Relaxed structures: GaAs0.25P0.75/Si0.125Ge0.875 on GaAs0.25P0.75(110)

Each layer is strained to the substrate's lattice, and an alloy is one quasirandom cell.

Bulk Si0.125Ge0.875, strained in its (110) plane (28 Ge and 4 Si atoms), relaxed in r2SCAN+rVV10:
32
Lattice="7.7626 0 0 0 10.978 0 0 0 8.0407" pbc="T T T"
Si 0.007 0.039 1.031
Ge 3.876 0.02 1.006
Ge 1.938 4.095 1.008
Ge 5.825 4.098 1.009
Ge 0.005 5.509 1.005
Ge 3.876 5.505 1.008
Ge 1.911 9.617 1.01
Ge 5.853 9.622 1.01
Si 0.01 1.341 2.996
Ge 3.873 1.359 3.023
Ge 5.852 2.723 3.014
Ge 1.911 2.754 3.039
Ge 0.008 6.846 3.023
Ge 3.873 6.852 3.02
Ge 5.825 8.247 3.015
Ge 1.937 8.275 3.04
Ge 0.025 0.017 4.997
Si 1.932 4.093 5.021
Ge 5.829 4.089 5.021
Ge 0.025 5.48 5.026
Ge 3.856 5.473 5.022
Si 1.933 9.601 5.022
Ge 5.828 9.597 5.022
Ge 3.855 10.968 5.025
Ge 3.873 1.358 7.027
Ge 5.827 2.745 7.035
Ge 1.935 2.775 7.011
Ge 0.008 6.847 7.028
Ge 3.873 6.855 7.031
Ge 1.932 8.282 7.012
Ge 5.83 8.254 7.037
Ge 0.009 1.335 7.055

A superlattice of the two layers (8 As, 32 Ga, 56 Ge, 24 P and 8 Si atoms), relaxed in r2SCAN:
128
Lattice="7.7626 0 0 0 10.978 0 0 0 31.5938" pbc="T T T"
Ga 7.716 10.91 0.924
As 1.947 4.082 1.002
P 5.811 4.078 0.984
Ga 3.927 5.487 0.97
Ga 7.713 5.467 0.993
As 1.951 9.536 0.982
P 5.811 9.531 0.999
Ga 3.927 10.958 0.999
As 7.74 1.286 2.937
Ga 5.783 2.705 2.917
Ga 1.94 8.043 2.903
Ga 5.821 8.137 2.932
P 3.91 1.29 2.96
Ga 1.986 2.634 2.96
P 3.906 6.75 2.957
P 7.737 6.751 2.962
As 1.949 9.503 4.844
P 1.947 4.031 4.861
P 5.817 4.032 4.864
Ga 3.891 5.387 4.886
Ga 7.753 5.379 4.881
P 5.814 9.501 4.864
Ga 3.935 10.909 4.881
Ga 7.71 10.874 4.916
P 3.901 1.29 6.805
P 7.742 1.288 6.808
Ga 1.942 2.615 6.752
Ga 5.82 2.668 6.792
P 3.902 6.755 6.803
P 7.742 6.757 6.802
Ga 1.947 8.059 6.787
Ga 5.815 8.138 6.787
As 1.945 4.031 8.727
P 5.816 4.035 8.719
Ga 3.928 5.427 8.741
Ga 7.715 5.419 8.742
As 1.949 9.5 8.728
P 5.813 9.502 8.721
Ga 3.924 10.918 8.742
Ga 7.719 10.881 8.715
P 3.908 1.292 10.684
As 7.742 1.288 10.716
Ga 1.986 2.649 10.716
Ga 5.783 2.712 10.664
P 3.906 6.754 10.694
P 7.739 6.756 10.685
Ga 1.941 8.059 10.673
Ga 5.822 8.149 10.666
P 1.949 4.033 12.612
P 5.817 4.033 12.605
Ga 3.889 5.392 12.637
Ga 7.758 5.373 12.607
As 1.955 9.492 12.62
P 5.812 9.492 12.6
Ga 3.932 10.9 12.608
Ga 7.717 10.849 12.688
P 3.89 1.326 14.507
Ga 1.942 2.672 14.539
Ga 5.823 2.687 14.543
P 3.89 6.801 14.548
P 7.756 6.789 14.511
Ga 5.828 8.172 14.55
P 7.756 1.302 14.579
Ga 1.937 8.13 14.617
Si 0.003 0.107 16.522
Ge 3.878 0.061 16.488
Ge 1.936 4.119 16.479
Ge 5.828 4.124 16.488
Ge 0.001 5.548 16.499
Ge 3.881 5.535 16.519
Ge 1.897 9.656 16.497
Ge 5.866 9.662 16.471
Si 0.012 1.437 18.479
Ge 3.869 1.458 18.49
Ge 5.855 2.82 18.528
Ge 0.012 6.953 18.493
Ge 3.869 6.958 18.495
Ge 5.825 8.355 18.516
Ge 1.907 2.861 18.552
Ge 1.937 8.393 18.564
Ge 0.026 0.112 20.481
Ge 3.855 0.091 20.504
Si 1.932 4.194 20.53
Ge 5.829 4.187 20.529
Ge 0.025 5.581 20.502
Ge 3.856 5.575 20.501
Si 1.934 9.7 20.544
Ge 5.827 9.694 20.529
Ge 0.007 1.436 22.536
Ge 3.873 1.461 22.513
Ge 5.828 2.85 22.546
Ge 1.933 2.878 22.518
Ge 0.007 6.947 22.513
Ge 3.873 6.954 22.515
Ge 1.932 8.381 22.524
Ge 5.829 8.355 22.546
Si 0.006 0.14 24.55
Ge 3.875 0.121 24.536
Ge 0.005 5.612 24.538
Ge 3.875 5.608 24.536
Ge 1.937 4.197 24.556
Ge 5.824 4.2 24.564
Ge 1.909 9.718 24.557
Ge 5.853 9.721 24.565
Si 0.01 1.44 26.506
Ge 3.87 6.953 26.548
Ge 3.87 1.459 26.558
Ge 5.853 2.819 26.569
Ge 1.907 2.856 26.588
Ge 0.011 6.945 26.562
Ge 5.825 8.344 26.577
Ge 1.937 8.381 26.588
Ge 0.022 0.133 28.503
Ge 3.858 5.572 28.544
Ge 3.858 0.104 28.57
Si 1.931 4.196 28.573
Ge 5.829 4.192 28.577
Ge 0.021 5.589 28.573
Si 1.932 9.712 28.565
Ge 5.829 9.708 28.583
Ge 1.94 2.806 30.526
Ge 1.94 8.296 30.491
Ge 3.883 1.393 30.624
Ge 7.758 1.39 30.582
Ge 5.82 2.82 30.586
Ge 3.883 6.883 30.586
Ge 7.759 6.885 30.621
Ge 5.82 8.31 30.575
